Relaxed surfaces of ZrHfRu2 (Fm-3m)

Miller indices refer to the conventional cell with roughly a = 6.5 Å. A slab's termination, or an adsorbate's site, needn't be the most stable one. Unless it was free, the lattice is the bulk crystal's, which may come from another functional.

A (110) slab (7 Hf, 14 Ru and 7 Zr atoms), relaxed in r2SCAN:
28
Lattice="4.589 0 0 0 6.4898 0 0 0 28.7669" pbc="T T F"
Zr 0 0 7.442
Hf 0 3.245 7.502
Ru 2.294 1.632 7.684
Ru 2.294 4.858 7.684
Hf 2.294 0 9.764
Ru 0 1.618 9.803
Zr 2.294 3.245 9.771
Ru 0 4.871 9.803
Zr 0 0 12.075
Ru 2.294 1.622 12.112
Hf 0 3.245 12.081
Ru 2.294 4.868 12.112
Hf 2.294 0 14.383
Ru 0 1.622 14.383
Zr 2.294 3.245 14.383
Ru 0 4.868 14.383
Zr 0 0 16.692
Ru 2.294 1.622 16.655
Hf 0 3.245 16.686
Ru 2.294 4.868 16.655
Hf 2.294 0 19.003
Ru 0 1.618 18.964
Zr 2.294 3.245 18.996
Ru 0 4.871 18.964
Ru 2.294 1.632 21.083
Ru 2.294 4.858 21.083
Zr 0 0 21.325
Hf 0 3.245 21.265

A (331) slab (14 Hf, 28 Ru and 14 Zr atoms), relaxed in r2SCAN:
56
Lattice="9.1779 0 0 2.2945 10.0014 0 0 0 25.422" pbc="T T F"
Zr 2.293 9.986 7.669
Ru 4.347 8.42 8.118
Ru 9.415 8.416 8.124
Hf 2.292 6.799 8.255
Hf 6.884 6.816 8.366
Ru 4.641 5.284 8.795
Ru 9.137 5.256 8.797
Zr 2.27 3.641 8.948
Zr 6.907 3.653 8.915
Ru 9.182 2.012 9.43
Ru 4.586 2.161 9.535
Hf 2.382 0.513 9.68
Hf 6.796 0.518 9.681
Ru 6.885 8.907 10.123
Ru 2.293 8.956 10.167
Zr 4.56 7.365 10.478
Zr 9.208 7.362 10.478
Ru 6.887 5.789 10.848
Ru 2.295 5.769 10.857
Hf 4.601 4.212 11.207
Hf 9.167 4.2 11.205
Ru 2.277 2.657 11.577
Ru 6.901 2.659 11.57
Zr 9.176 1.056 11.936
Zr 4.589 1.081 11.959
Ru 4.587 9.491 12.319
Ru 9.18 9.497 12.326
Hf 2.294 7.887 12.742
Hf 6.884 7.905 12.68
Ru 4.591 6.3 13.103
Ru 9.176 6.294 13.096
Zr 2.294 4.709 13.463
Zr 6.885 4.735 13.486
Ru 4.607 3.133 13.845
Ru 9.16 3.132 13.852
Hf 2.283 1.578 14.215
Hf 6.894 1.59 14.217
Ru 4.589 0.021 14.565
Ru 9.174 0.002 14.574
Zr 4.618 8.427 14.944
Zr 9.148 8.43 14.944
Ru 6.885 6.836 15.255
Ru 2.292 6.885 15.298
Hf 4.501 5.277 15.742
Hf 9.265 5.272 15.741
Ru 2.298 3.63 15.887
Ru 6.879 3.778 15.992
Zr 4.614 2.149 16.474
Zr 9.154 2.138 16.507
Ru 2.243 0.506 16.627
Ru 6.924 0.534 16.625
Hf 2.294 8.975 17.056
Hf 6.886 8.993 17.167
Ru 4.831 7.371 17.304
Ru 8.941 7.376 17.298
Zr 6.885 5.806 17.753

A (211) slab (8 Hf, 16 Ru and 8 Zr atoms), relaxed in r2SCAN:
32
Lattice="4.589 0 0 0 11.2406 0 0 0 24.273" pbc="T T F"
Hf 0 1.91 7.623
Zr 0 7.578 7.59
Ru 0 4.564 7.761
Ru 0 10.219 7.783
Zr 2.294 3.821 8.72
Hf 2.294 9.439 8.776
Ru 2.294 1.053 8.85
Ru 2.294 6.69 8.858
Hf 0 5.603 10.141
Ru 0 2.794 10.157
Ru 0 8.408 10.161
Zr 0 11.223 10.155
Hf 2.294 1.895 11.431
Zr 2.294 7.502 11.448
Ru 2.294 4.677 11.467
Ru 2.294 10.293 11.478
Ru 0 0.947 12.795
Zr 0 3.739 12.825
Ru 0 6.564 12.806
Hf 0 9.345 12.842
Zr 2.294 0.017 14.118
Ru 2.294 2.833 14.112
Hf 2.294 5.637 14.132
Ru 2.294 8.446 14.116
Ru 0 4.55 15.415
Ru 0 10.187 15.423
Hf 0 1.802 15.497
Zr 0 7.42 15.553
Ru 2.294 1.022 16.49
Ru 2.294 6.676 16.512
Zr 2.294 3.663 16.683
Hf 2.294 9.331 16.65

A (100) slab (5 Hf, 10 Ru and 5 Zr atoms), relaxed in r2SCAN:
20
Lattice="4.589 0 0 0 4.589 0 0 0 31.2244" pbc="T T F"
Ru 0 2.294 7.827
Zr 0 0 9.059
Hf 2.294 2.294 9.122
Ru 2.294 0 10.713
Ru 0 2.294 10.773
Hf 0 0 12.354
Zr 2.294 2.294 12.365
Ru 2.294 0 13.983
Ru 0 2.294 13.991
Zr 0 0 15.612
Hf 2.294 2.294 15.612
Ru 2.294 0 17.242
Ru 0 2.294 17.233
Hf 0 0 18.871
Zr 2.294 2.294 18.859
Ru 2.294 0 20.512
Ru 0 2.294 20.452
Hf 2.294 2.294 22.103
Zr 0 0 22.166
Ru 0 2.294 23.398
